Relaxed crystal structures

BiMo2O7(O3) (P21/m), relaxed in r2SCAN+rVV10:
{"group": "P2_1/m", "cell": {"a": 5.702, "b": 11.505, "c": 6.155, "beta": 115.11}, "sites": [["Bi", "2e", 0.2458, 0.25, 0.1424], ["Mo", "4f", 0.4091, 0.596, 0.2954], ["O", "2e", 0.5149, 0.25, 0.5534], ["O", "2e", 0.9481, 0.25, 0.4304], ["O", "4f", 0.0151, 0.1537, 0.3458], ["O", "4f", 0.0792, 0.6167, 0.1371], ["O", "4f", 0.4487, 0.0662, 0.3382], ["O", "4f", 0.4493, 0.1244, 0.8941]]}

BiMoO3 (R3c), relaxed in r2SCAN+rVV10:
{"group": "R3c", "cell": {"a": 5.826, "c": 13.164}, "sites": [["Bi", "6a", 0, 0, 0], ["Mo", "6a", 0, 0, 0.2368], ["O", "18b", 0.4158, 0.0229, 0.974]]}

BiCo2MoO4NF2 (I4mm), relaxed in r2SCAN+rVV10:
{"group": "I4mm", "cell": {"a": 5.434, "c": 9.293}, "sites": [["Mo", "2a", 0, 0, 0.065], ["N", "2a", 0, 0, 0.2414], ["Bi", "2a", 0, 0, 0.6209], ["O", "8c", 0.2484, 0.2484, -0.0052], ["Co", "4b", 0, 0.5, 0.92], ["F", "4b", 0, 0.5, 0.2145]]}

BiNi2MoO4NF2 (Cm), relaxed in r2SCAN+rVV10:
{"group": "Cm", "cell": {"a": 8.217, "b": 8.186, "c": 5.632, "beta": 136.22}, "sites": [["Mo", "2a", 0.073, 0, 0.146], ["N", "2a", 0.296, 0, 0.5766], ["Bi", "2a", 0.5686, 0, 0.1629], ["O", "2a", 0.2053, 0, -0.0485], ["O", "2a", 0.781, 0, 0.0137], ["O", "4b", 0, 0.2272, -0.0184], ["Ni", "4b", 0.2187, 0.2524, 0.9259], ["F", "4b", 0.4868, 0.2257, 0.434]]}

Bi2FeMoO7 (Cc), relaxed in r2SCAN+rVV10:
{"group": "Cc", "cell": {"a": 10.622, "b": 10.396, "c": 7.539, "beta": 135.78}, "sites": [["Mo", "4a", 0.012, 0.0072, 0.016], ["Fe", "4a", 0.7567, 0.2478, 0.0202], ["Bi", "4a", 0.0229, 0.4611, 0.0564], ["Bi", "4a", 0.2704, 0.2523, 0.972], ["O", "4a", 0.1877, 0.1165, 0.2613], ["O", "4a", 0.8198, 0.8695, 0.7864], ["O", "4a", 0.8007, 0.1176, 0.8649], ["O", "4a", 0.19, 0.8681, 0.1526], ["O", "4a", -0.0046, 0.9297, 0.2558], ["O", "4a", 0.0036, 0.3194, 0.2462], ["O", "4a", 0.0319, 0.3795, 0.7526]]}

YBiFeMoO7 (Cc), relaxed in r2SCAN+rVV10:
{"group": "Cc", "cell": {"a": 10.282, "b": 10.374, "c": 7.415, "beta": 135.96}, "sites": [["Mo", "4a", 0.014, 0.0087, 0.02], ["Fe", "4a", 0.761, 0.2476, 0.0194], ["Y", "4a", 0.0174, 0.4755, 0.0399], ["Bi", "4a", 0.262, 0.2515, 0.9746], ["O", "4a", 0.2127, 0.1163, 0.2683], ["O", "4a", 0.8085, 0.8771, 0.7753], ["O", "4a", 0.8087, 0.1213, 0.8637], ["O", "4a", 0.2075, 0.871, 0.1725], ["O", "4a", 0.0064, 0.9276, 0.2625], ["O", "4a", 0.0096, 0.3255, 0.2559], ["O", "4a", 0.0099, 0.3873, 0.7581]]}

BiFeMoSbO7 (Cc), relaxed in r2SCAN+rVV10:
{"group": "Cc", "cell": {"a": 10.982, "b": 10.055, "c": 7.713, "beta": 137.04}, "sites": [["Mo", "4a", 0.012, 0.0074, 0.016], ["Fe", "4a", 0.7631, 0.253, 0.0406], ["Sb", "4a", 0.0337, 0.4461, 0.0814], ["Bi", "4a", 0.2832, 0.2462, 0.9869], ["O", "4a", 0.1706, 0.1204, 0.268], ["O", "4a", 0.8411, 0.861, 0.8141], ["O", "4a", 0.7928, 0.1157, 0.8654], ["O", "4a", 0.197, 0.8742, 0.1632], ["O", "4a", -0.0035, 0.9225, 0.2665], ["O", "4a", 0.0092, 0.329, 0.2636], ["O", "4a", 0.049, 0.3836, 0.724]]}

PbBiFeMoO6F (Cc), relaxed in r2SCAN+rVV10:
{"group": "Cc", "cell": {"a": 11.001, "b": 10.372, "c": 7.858, "beta": 137.06}, "sites": [["Mo", "4a", 0.013, 0.0099, 0.018], ["Fe", "4a", 0.7715, 0.2496, 0.0257], ["Pb", "4a", 0.022, 0.4565, 0.0289], ["Bi", "4a", 0.2758, 0.2364, 0.9482], ["O", "4a", 0.1929, 0.1066, 0.2785], ["O", "4a", 0.851, 0.8686, 0.8224], ["O", "4a", 0.8301, 0.1231, 0.8981], ["O", "4a", 0.2068, 0.8738, 0.1591], ["F", "4a", 0.0062, 0.9323, 0.266], ["O", "4a", 0.0227, 0.3144, 0.266], ["O", "4a", 0.0423, 0.3648, 0.7081]]}

Bi2FeMoO7 (Cc), relaxed in r2SCAN+rVV10:
{"group": "Cc", "cell": {"a": 12.822, "b": 7.695, "c": 7.287, "beta": 125.04}, "sites": [["Fe", "4a", 0.75, -0.0064, 0], ["Mo", "4a", 0.4997, 0.2733, 0.5203], ["Bi", "4a", 0.5322, 0.7828, 0.5459], ["Bi", "4a", 0.7605, 0.5544, 0.0523], ["O", "4a", 0.7187, 0.9015, 0.7137], ["O", "4a", 0.5993, 0.4857, 0.6067], ["O", "4a", 0.4015, 0.023, 0.4223], ["O", "4a", 0.5998, 0.1646, 0.7845], ["O", "4a", 0.6167, 0.2118, 0.4144], ["O", "4a", 0.3837, 0.3559, 0.5672], ["O", "4a", 0.3748, 0.2928, 0.185]]}

Bi2FeMoO7 (P41), relaxed in r2SCAN+rVV10:
{"group": "P4_1", "cell": {"a": 7.393, "c": 10.526}, "sites": [["Mo", "4a", 0.0109, 0.7489, 0.008], ["Fe", "4a", 0.4962, 0.751, 0.0013], ["Bi", "4a", 0.0099, 0.7132, 0.4867], ["Bi", "4a", 0.4938, 0.7174, 0.4867], ["O", "4a", 0.2419, 0.7506, 0.9407], ["O", "4a", 0.7521, 0.7495, 0.0878], ["O", "4a", 0.0764, 0.9188, 0.1379], ["O", "4a", 0.0543, 0.5391, 0.1213], ["O", "4a", 0.4608, 0.5363, 0.1273], ["O", "4a", 0.454, 0.9352, 0.1411], ["O", "4a", 0.7461, 0.7526, 0.3592]]}
